Relaxed surfaces of PbThCe2Ge4O16 (C222)

Miller indices refer to the conventional cell with roughly a = 10.0 Å, b = 6.5 Å, c = 10.1 Å. A slab's termination, or an adsorbate's site, needn't be the most stable one. Unless it was free, the lattice is the bulk crystal's, which may come from another functional.

A (101) slab with H added as an adsorbate (6 Ce, 12 Ge, 1 H, 48 O, 3 Pb and 3 Th atoms, net moment 1 μB), relaxed in r2SCAN with the first 24 atoms held:
73
Lattice="6.5014 0 0 0 14.14 0 0 0 25.4307" pbc="T T F"
O 6.19 14.064 6.649
O 5.215 3.582 6.651
O 5.138 10.595 6.702
O 6.177 7.212 6.838
O 3.655 1.214 7.709
O 1.196 2.272 7.789
Ge 6.498 3.573 7.804
O 1.217 4.855 7.773
O 1.283 9.402 7.771
Ge 6.489 10.625 7.832
O 1.212 11.906 7.82
O 3.605 12.813 7.81
Ge 4.862 14.069 7.778
O 3.681 5.89 7.878
Ce 1.488 14.136 7.913
Th 3.35 3.549 7.953
Ce 1.53 7.124 8.002
Ge 4.869 7.181 7.982
O 3.623 8.43 7.974
Pb 3.378 10.628 8.035
O 5.426 3.558 9.242
O 5.933 14.134 9.197
O 6.029 7.131 9.347
O 5.442 10.625 9.276
O 2.065 0.055 10.142
O 2.869 10.602 10.149
O 2.839 3.61 10.225
O 2.072 7.089 10.172
Ge 1.663 10.589 11.429
O 0.517 11.91 11.447
Ge 3.223 0.041 11.466
Th 6.458 0.035 11.456
O 4.375 1.367 11.477
O 0.538 2.303 11.528
Ge 1.681 3.628 11.547
Ce 4.968 3.611 11.48
O 0.463 4.892 11.538
O 4.408 5.801 11.513
Ge 3.231 7.104 11.481
Pb 6.461 7.103 11.49
O 4.383 8.423 11.549
O 0.462 9.314 11.504
Ce 4.952 10.608 11.464
O 4.375 12.858 11.488
O 2.083 0.022 12.816
O 2.877 3.654 12.847
O 2.045 7.082 12.795
O 2.807 10.629 12.768
O 5.983 0.055 13.746
O 5.405 10.715 13.746
O 5.464 3.534 13.751
O 5.986 7.086 13.771
Pb 3.486 3.475 14.916
Ce 1.509 7.111 14.924
Ce 1.532 0.094 15.005
Ge 4.756 7.014 15.011
O 3.58 8.309 15.029
Th 3.321 10.659 14.984
O 3.623 1.309 15.089
O 3.58 5.709 15.123
Ge 4.91 0.096 15.158
O 1.394 2.56 15.229
Ge 6.479 3.646 15.219
O 1.184 9.367 15.225
Ge 6.475 10.656 15.169
O 1.172 11.961 15.22
O 3.721 12.939 15.284
O 0.834 5.151 15.403
O 6.242 0.242 16.276
O 5.123 3.458 16.334
O 5.207 10.445 16.34
O 5.827 7.338 16.427
H 5.634 8.248 16.713

A (101) slab with H added as an adsorbate (6 Ce, 12 Ge, 1 H, 48 O, 3 Pb and 3 Th atoms, net moment 1 μB), relaxed in r2SCAN with the first 24 atoms held:
73
Lattice="6.5014 0 0 0 14.14 0 0 0 25.4307" pbc="T T F"
O 6.19 14.064 6.649
O 5.215 3.582 6.651
O 5.138 10.595 6.702
O 6.177 7.212 6.838
O 3.655 1.214 7.709
O 1.196 2.272 7.789
Ge 6.498 3.573 7.804
O 1.217 4.855 7.773
O 1.283 9.402 7.771
Ge 6.489 10.625 7.832
O 1.212 11.906 7.82
O 3.605 12.813 7.81
Ge 4.862 14.069 7.778
O 3.681 5.89 7.878
Ce 1.488 14.136 7.913
Th 3.35 3.549 7.953
Ce 1.53 7.124 8.002
Ge 4.869 7.181 7.982
O 3.623 8.43 7.974
Pb 3.378 10.628 8.035
O 5.426 3.558 9.242
O 5.933 14.134 9.197
O 6.029 7.131 9.347
O 5.442 10.625 9.276
O 2.052 0.022 10.135
O 2.851 10.599 10.126
O 2.807 3.637 10.175
O 2.03 7.093 10.191
O 4.374 1.34 11.428
O 0.443 9.263 11.445
Ge 1.636 10.549 11.394
Ce 4.931 10.605 11.422
Ge 3.217 0.025 11.455
Th 6.455 0.054 11.475
O 0.502 2.334 11.481
Ce 4.914 3.599 11.508
Ge 1.658 3.654 11.513
O 0.451 4.942 11.503
O 4.437 5.843 11.471
Ge 3.232 7.117 11.476
Pb 6.461 7.086 11.488
O 4.402 8.429 11.473
O 0.485 11.862 11.468
O 4.363 12.828 11.493
O 2.805 10.557 12.709
O 2.077 0.028 12.796
O 2.872 3.617 12.773
O 2.057 7.158 12.782
O 6.046 7.15 13.628
O 5.946 0.071 13.743
O 5.437 3.561 13.672
O 5.376 10.59 13.757
Th 3.294 10.645 14.906
O 1.258 11.94 14.94
Ce 1.549 0.114 15.009
Pb 3.408 3.581 15.012
O 3.651 5.914 15.026
Ce 1.569 7.012 14.961
Ge 4.924 7.109 15.028
Ge 0.083 10.659 15.011
O 1.086 2.201 15.144
Ge 6.484 3.574 15.105
O 1.211 4.84 15.09
Ge 4.906 0.031 15.183
O 3.827 8.475 15.227
O 1.228 9.361 15.169
O 3.73 12.843 15.239
O 3.64 1.246 15.256
O 6.244 7.058 16.16
O 5.26 3.645 16.339
O 6.217 13.942 16.317
O 5.505 10.903 16.43
H 5.658 11.811 16.752

A (101) slab with H added as an adsorbate (6 Ce, 12 Ge, 1 H, 48 O, 3 Pb and 3 Th atoms, net moment 1 μB), relaxed in r2SCAN with the first 24 atoms held:
73
Lattice="6.5014 0 0 0 14.14 0 0 0 25.4307" pbc="T T F"
O 6.19 14.064 6.649
O 5.215 3.582 6.651
O 5.138 10.595 6.702
O 6.177 7.212 6.838
O 3.655 1.214 7.709
O 1.196 2.272 7.789
Ge 6.498 3.573 7.804
O 1.217 4.855 7.773
O 1.283 9.402 7.771
Ge 6.489 10.625 7.832
O 1.212 11.906 7.82
O 3.605 12.813 7.81
Ge 4.862 14.069 7.778
O 3.681 5.89 7.878
Ce 1.488 14.136 7.913
Th 3.35 3.549 7.953
Ce 1.53 7.124 8.002
Ge 4.869 7.181 7.982
O 3.623 8.43 7.974
Pb 3.378 10.628 8.035
O 5.426 3.558 9.242
O 5.933 14.134 9.197
O 6.029 7.131 9.347
O 5.442 10.625 9.276
O 2.057 0.066 10.134
O 2.867 10.584 10.136
O 2.796 3.615 10.164
O 2.027 7.091 10.19
Ge 3.225 0.032 11.45
O 4.419 5.815 11.44
Ge 1.664 10.558 11.421
O 0.513 11.877 11.434
Th 6.462 0.035 11.467
O 4.371 1.364 11.466
O 0.479 2.351 11.526
Ce 4.907 3.609 11.48
Ge 1.64 3.664 11.489
O 0.428 4.942 11.494
Ge 3.232 7.109 11.474
Pb 6.46 7.108 11.481
O 4.422 8.399 11.488
O 0.468 9.268 11.461
Ce 4.95 10.612 11.463
O 4.383 12.854 11.452
O 2.872 3.682 12.731
O 2.834 10.601 12.731
O 2.052 7.103 12.777
O 2.085 14.132 12.789
O 6.034 7.082 13.612
O 5.448 10.662 13.691
O 5.959 14.132 13.738
O 5.341 3.622 13.787
O 1.236 2.243 14.818
Pb 3.284 3.577 14.904
Ce 1.555 0.052 14.991
Ge 0.073 3.529 15.024
Ce 1.554 7.094 14.955
Ge 4.901 7.066 15.002
O 3.708 8.355 15.036
Th 3.368 10.649 14.985
O 1.188 4.866 15.083
O 1.243 9.37 15.145
Ge 0.012 10.639 15.133
Ge 4.911 0.096 15.169
O 3.643 1.326 15.22
O 3.668 5.821 15.162
O 1.202 11.953 15.173
O 3.713 12.943 15.24
O 6.215 7.096 16.14
O 6.23 0.281 16.3
O 5.241 10.616 16.294
O 5.647 3.299 16.518
H 5.762 2.374 16.804

A (101) slab (6 Ce, 12 Ge, 48 O, 3 Pb and 3 Th atoms), relaxed in r2SCAN with the first 24 atoms held:
72
Lattice="6.5014 0 0 0 14.14 0 0 0 25.4307" pbc="T T F"
O 6.19 14.064 6.649
O 5.215 3.582 6.651
O 5.138 10.595 6.702
O 6.177 7.212 6.838
O 3.655 1.214 7.709
O 1.196 2.272 7.789
Ge 6.498 3.573 7.804
O 1.217 4.855 7.773
O 1.283 9.402 7.771
Ge 6.489 10.625 7.832
O 1.212 11.906 7.82
O 3.605 12.813 7.81
Ge 4.862 14.069 7.778
O 3.681 5.89 7.878
Ce 1.488 14.136 7.913
Th 3.35 3.549 7.953
Ce 1.53 7.124 8.002
Ge 4.869 7.181 7.982
O 3.623 8.43 7.974
Pb 3.378 10.628 8.035
O 5.426 3.558 9.242
O 5.933 14.134 9.197
O 6.029 7.131 9.347
O 5.442 10.625 9.276
O 2.058 0.051 10.13
O 2.861 10.592 10.138
O 2.82 3.633 10.198
O 2.032 7.099 10.181
O 4.366 1.368 11.443
Ge 1.654 10.561 11.421
O 0.504 11.88 11.446
Ge 3.213 0.042 11.461
Th 6.455 0.041 11.459
O 0.504 2.343 11.487
Ce 4.94 3.605 11.474
Ge 1.655 3.661 11.515
O 0.457 4.949 11.487
O 4.415 5.817 11.456
Ge 3.229 7.111 11.472
Pb 6.461 7.112 11.471
O 4.416 8.404 11.485
O 0.457 9.273 11.452
Ce 4.94 10.618 11.463
O 4.366 12.857 11.478
O 2.82 10.589 12.737
O 2.057 0.034 12.791
O 2.861 3.628 12.798
O 2.031 7.123 12.763
O 6.027 7.09 13.595
O 5.934 0.087 13.719
O 5.443 3.588 13.662
O 5.424 10.663 13.695
Pb 3.372 3.589 14.901
Ce 1.525 7.094 14.942
Ce 1.486 0.083 15.008
O 3.619 5.788 14.96
Ge 4.866 7.036 14.959
Th 3.345 10.667 14.983
Ge 4.86 0.148 15.136
O 3.603 1.403 15.11
O 1.216 2.317 15.119
Ge 6.486 3.593 15.106
O 3.679 8.328 15.066
Ge 6.494 10.648 15.134
O 1.193 11.949 15.145
O 1.278 4.819 15.169
O 1.213 9.365 15.161
O 3.654 13.003 15.208
O 6.172 7.001 16.105
O 5.133 3.623 16.235
O 6.186 0.156 16.267
O 5.21 10.638 16.287
